Relaxed structures: Fm-3m TiN(100) on P4/nmm BaHfN2(001)

9 cells of TiN(100) on 5 of BaHfN2(001), with [01-1] along [120]; the film is strained by +2.7% and +2.7% in the plane and −0.8% along its normal. The learned potential PET-MAD placed the film on the substrate, for up to three pairs of terminations. DFT then relaxed up to 6 Å on each side of the interface, with the rest of the substrate held and the rest of the film rigid, and the same atoms of each slab alone.

The interface (30 Ba, 30 Hf, 114 N and 54 Ti atoms), relaxed in r2SCAN+rVV10:
228
Lattice="4.1228 8.2456 0 -8.2456 4.1228 0 0 0 50.4" pbc="T T F"
Ba 0.004 2.057 7.115
Ba -4.119 6.18 7.115
Ba 0.004 6.18 7.115
Ba -4.119 10.303 7.115
Ba 0.004 10.303 7.115
N -6.191 4.116 7.464
N -2.068 4.116 7.464
N 2.055 4.116 7.464
N -2.068 8.239 7.464
N 2.055 8.239 7.464
Hf -6.185 4.12 9.427
Hf -2.062 4.12 9.427
Hf 2.061 4.12 9.427
Hf -2.062 8.243 9.427
Hf 2.061 8.243 9.427
N -4.123 4.122 10.148
N 0 4.122 10.148
N -4.123 8.244 10.148
N 0 8.244 10.148
N 4.123 8.244 10.148
N -2.06 2.059 10.15
N -6.183 6.182 10.15
N -2.06 6.182 10.15
N 2.063 6.182 10.15
N -2.06 10.305 10.15
Hf -4.122 2.061 10.86
Hf 0.001 2.061 10.86
Hf -4.122 6.184 10.86
Hf 0.001 6.184 10.86
Hf -4.122 10.306 10.86
N -4.123 2.061 12.838
N 0 2.061 12.838
N -4.123 6.184 12.838
N 0 6.184 12.838
N -4.123 10.307 12.838
Ba -6.184 4.123 13.056
Ba -2.061 4.123 13.056
Ba 2.061 4.123 13.056
Ba -2.061 8.246 13.056
Ba 2.061 8.246 13.056
Ba -4.123 2.061 15.588
Ba 0 2.061 15.588
Ba -4.123 6.184 15.588
Ba 0 6.184 15.588
Ba -4.123 10.307 15.588
N -6.184 4.123 15.805
N -2.061 4.123 15.805
N 2.061 4.123 15.805
N -2.061 8.246 15.805
N 2.061 8.246 15.805
Hf -6.184 4.123 17.785
Hf -2.061 4.123 17.785
Hf 2.061 4.123 17.785
Hf -2.061 8.246 17.785
Hf 2.061 8.246 17.785
N 0 0 18.5
N -2.061 2.061 18.5
N -4.123 4.123 18.5
N 0 4.123 18.5
N -6.184 6.184 18.5
N -2.061 6.184 18.5
N 2.061 6.184 18.5
N -4.123 8.246 18.5
N 0 8.246 18.5
N -2.061 10.307 18.5
Hf -4.123 2.061 19.214
Hf 0 2.061 19.214
Hf -4.123 6.184 19.214
Hf 0 6.184 19.214
Hf -4.123 10.307 19.214
N -4.123 2.061 21.194
N 0 2.061 21.194
N -4.123 6.184 21.194
N 0 6.184 21.194
N -4.123 10.307 21.194
Ba -6.184 4.123 21.412
Ba -2.061 4.123 21.412
Ba 2.061 4.123 21.412
Ba -2.061 8.246 21.412
Ba 2.061 8.246 21.412
Ba -4.123 2.061 23.943
Ba 0 2.061 23.943
Ba -4.123 6.184 23.943
Ba 0 6.184 23.943
Ba -4.123 10.307 23.943
N -6.184 4.123 24.161
N -2.061 4.123 24.161
N 2.061 4.123 24.161
N -2.061 8.246 24.161
N 2.061 8.246 24.161
Hf -6.185 4.118 26.14
Hf -2.066 4.126 26.14
Hf 2.061 4.124 26.13
Hf -2.057 8.245 26.14
Hf 2.064 8.25 26.14
N -0.004 4.123 26.834
N -6.184 6.181 26.832
N 2.062 6.188 26.835
N -4.12 8.246 26.834
N 0.001 0 26.856
N -2.073 2.068 26.871
N -4.129 4.112 26.875
N -2.064 6.186 26.857
N 0.007 8.259 26.87
N -2.049 10.301 26.873
Hf -4.121 2.063 27.621
Hf -0.004 2.07 27.563
Hf -4.134 6.18 27.568
Hf 0.007 6.192 27.562
Hf -4.116 10.297 27.567
N -0.022 2.164 29.52
N -4.246 6.169 29.526
N 0.101 6.219 29.517
N -4.096 10.188 29.523
N -4.106 2.063 29.615
Ba -1.975 4.024 29.816
Ba -6.108 4.215 29.817
Ba 1.966 8.169 29.814
Ba -6.176 8.254 29.753
Ba -2.141 8.323 29.815
Ti -4.064 2.075 32.719
N -1.971 2.773 32.703
N -4.742 4.153 32.703
N 0.77 8.241 32.701
N -6.108 8.263 32.682
N -2.005 9.63 32.701
N -7.467 5.476 32.757
N -0.645 5.493 32.765
Ti -5.335 6.207 32.846
N -3.319 6.898 32.754
N -4.748 11.048 32.762
Ti -1.252 0.711 32.914
Ti -6.839 3.446 32.923
Ti 0.08 3.378 32.858
Ti -2.674 4.863 32.922
Ti 1.378 6.189 32.864
Ti -1.286 7.521 32.915
Ti -4.061 9.034 32.852
N -1.288 0.705 34.842
N -4.05 2.076 34.774
N -6.804 3.449 34.846
N 0.072 3.436 34.822
N -2.674 4.833 34.846
N -5.405 6.196 34.817
N 1.437 6.202 34.824
N -1.296 7.563 34.842
N -4.044 8.963 34.819
Ti -2.029 2.752 34.86
Ti -4.726 4.099 34.86
Ti -7.443 5.539 34.885
Ti -0.586 5.475 34.889
Ti -3.386 6.924 34.883
Ti -6.106 8.256 34.855
Ti 0.755 8.303 34.859
Ti -1.947 9.639 34.859
Ti -4.769 10.986 34.888
Ti -1.309 0.707 36.919
Ti -4.046 2.074 36.909
N -1.986 2.761 36.941
Ti -6.785 3.449 36.921
Ti 0.085 3.443 36.914
N -4.732 4.137 36.941
Ti -2.676 4.814 36.921
Ti -5.414 6.208 36.913
Ti 1.446 6.192 36.915
N -3.356 6.889 36.949
Ti -1.295 7.584 36.919
N -6.108 8.261 36.941
N 0.761 8.26 36.94
Ti -4.054 8.952 36.913
N -1.986 9.637 36.941
N -7.479 5.51 36.95
N -0.613 5.509 36.952
N -4.736 11.012 36.952
N -1.296 0.701 38.992
N -4.044 2.075 38.992
Ti -1.986 2.764 39.016
N -6.793 3.449 38.992
N 0.079 3.449 38.992
Ti -4.735 4.138 39.016
N -2.67 4.824 38.992
Ti -7.483 5.512 39.016
Ti -0.612 5.512 39.016
N -5.418 6.198 38.992
N 1.453 6.198 38.992
Ti -3.36 6.887 39.016
N -1.296 7.572 38.992
Ti -6.109 8.261 39.016
Ti 0.762 8.261 39.016
N -4.044 8.946 38.992
Ti -1.986 9.635 39.016
Ti -4.735 11.009 39.016
Ti -1.297 0.701 41.081
Ti -4.046 2.075 41.081
N -1.983 2.762 41.101
Ti -6.794 3.45 41.081
Ti 0.077 3.45 41.081
N -4.731 4.136 41.101
Ti -2.672 4.824 41.081
N -7.48 5.51 41.101
N -0.609 5.51 41.101
Ti -5.42 6.198 41.081
Ti 1.451 6.198 41.081
N -3.357 6.884 41.101
Ti -1.297 7.572 41.081
N -6.106 8.259 41.101
N 0.766 8.259 41.101
Ti -4.046 8.947 41.081
N -1.983 9.633 41.101
N -4.731 11.007 41.101
Ti -1.983 2.762 43.057
Ti -4.731 4.136 43.057
Ti -7.48 5.51 43.057
Ti -0.609 5.51 43.057
Ti -3.357 6.885 43.057
Ti -6.106 8.259 43.057
Ti 0.766 8.259 43.057
Ti -1.983 9.633 43.057
Ti -4.731 11.007 43.057
N -1.295 0.702 43.213
N -4.043 2.076 43.213
N -6.792 3.451 43.213
N 0.08 3.451 43.213
N -2.669 4.825 43.213
N -5.418 6.199 43.213
N 1.454 6.199 43.213
N -1.295 7.574 43.213
N -4.043 8.948 43.213

The strained slab of Fm-3m TiN(100) alone (54 N and 54 Ti atoms), relaxed in r2SCAN+rVV10:
108
Lattice="4.1228 8.2456 0 -8.2456 4.1228 0 0 0 24" pbc="T T F"
N -1.984 2.766 6.771
N -4.732 4.14 6.771
N -7.481 5.514 6.771
N -0.61 5.514 6.771
N -3.358 6.888 6.771
N -6.106 8.263 6.771
N 0.765 8.262 6.771
N -1.984 9.637 6.771
N -4.732 11.011 6.771
Ti -1.297 0.704 6.921
Ti -4.045 2.079 6.921
Ti -6.793 3.453 6.921
Ti 0.078 3.453 6.921
Ti -2.671 4.827 6.921
Ti -5.419 6.201 6.921
Ti 1.452 6.201 6.921
Ti -1.297 7.575 6.921
Ti -4.045 8.949 6.921
N -1.296 0.704 8.865
N -4.045 2.079 8.865
Ti -1.984 2.765 8.923
N -6.794 3.453 8.865
N 0.078 3.453 8.865
Ti -4.732 4.139 8.923
N -2.671 4.827 8.865
Ti -7.48 5.515 8.923
Ti -0.608 5.514 8.923
N -5.419 6.201 8.865
N 1.452 6.202 8.865
Ti -3.358 6.889 8.923
N -1.297 7.575 8.865
Ti -6.107 8.263 8.923
Ti 0.765 8.263 8.923
N -4.045 8.95 8.865
Ti -1.983 9.637 8.923
Ti -4.732 11.01 8.923
Ti -1.296 0.704 10.958
Ti -4.045 2.079 10.958
N -1.983 2.766 10.99
Ti -6.793 3.453 10.958
Ti 0.078 3.453 10.958
N -4.732 4.14 10.99
Ti -2.67 4.827 10.958
N -7.481 5.514 10.99
N -0.609 5.514 10.99
Ti -5.419 6.201 10.958
Ti 1.452 6.201 10.958
N -3.358 6.889 10.99
Ti -1.296 7.575 10.958
N -6.106 8.263 10.99
N 0.765 8.263 10.99
Ti -4.045 8.95 10.958
N -1.983 9.637 10.99
N -4.732 11.011 10.99
N -1.294 0.703 13.034
N -4.043 2.078 13.034
N -6.791 3.452 13.034
N 0.08 3.452 13.034
N -2.669 4.826 13.034
N -5.417 6.2 13.034
N 1.454 6.2 13.034
N -1.294 7.575 13.034
N -4.043 8.949 13.034
Ti -1.985 2.767 13.059
Ti -4.733 4.141 13.059
Ti -7.482 5.515 13.059
Ti -0.611 5.515 13.059
Ti -3.359 6.889 13.059
Ti -6.108 8.264 13.059
Ti 0.764 8.264 13.059
Ti -1.985 9.638 13.059
Ti -4.733 11.012 13.059
Ti -1.296 0.704 15.124
Ti -4.045 2.078 15.124
N -1.981 2.764 15.144
Ti -6.793 3.452 15.124
Ti 0.078 3.452 15.124
N -4.73 4.138 15.144
Ti -2.67 4.826 15.124
N -7.479 5.513 15.144
N -0.607 5.513 15.144
Ti -5.419 6.201 15.124
Ti 1.452 6.201 15.124
N -3.356 6.887 15.144
Ti -1.296 7.575 15.124
N -6.104 8.261 15.144
N 0.767 8.261 15.144
Ti -4.045 8.949 15.124
N -1.981 9.636 15.144
N -4.73 11.01 15.144
Ti -1.982 2.764 17.099
Ti -4.73 4.139 17.099
Ti -7.479 5.513 17.099
Ti -0.607 5.513 17.099
Ti -3.356 6.887 17.099
Ti -6.104 8.261 17.099
Ti 0.767 8.261 17.099
Ti -1.982 9.636 17.099
Ti -4.73 11.01 17.099
N -1.294 0.705 17.255
N -4.042 2.079 17.255
N -6.791 3.453 17.255
N 0.081 3.453 17.255
N -2.668 4.828 17.255
N -5.416 6.202 17.255
N 1.455 6.202 17.255
N -1.294 7.576 17.255
N -4.042 8.95 17.255
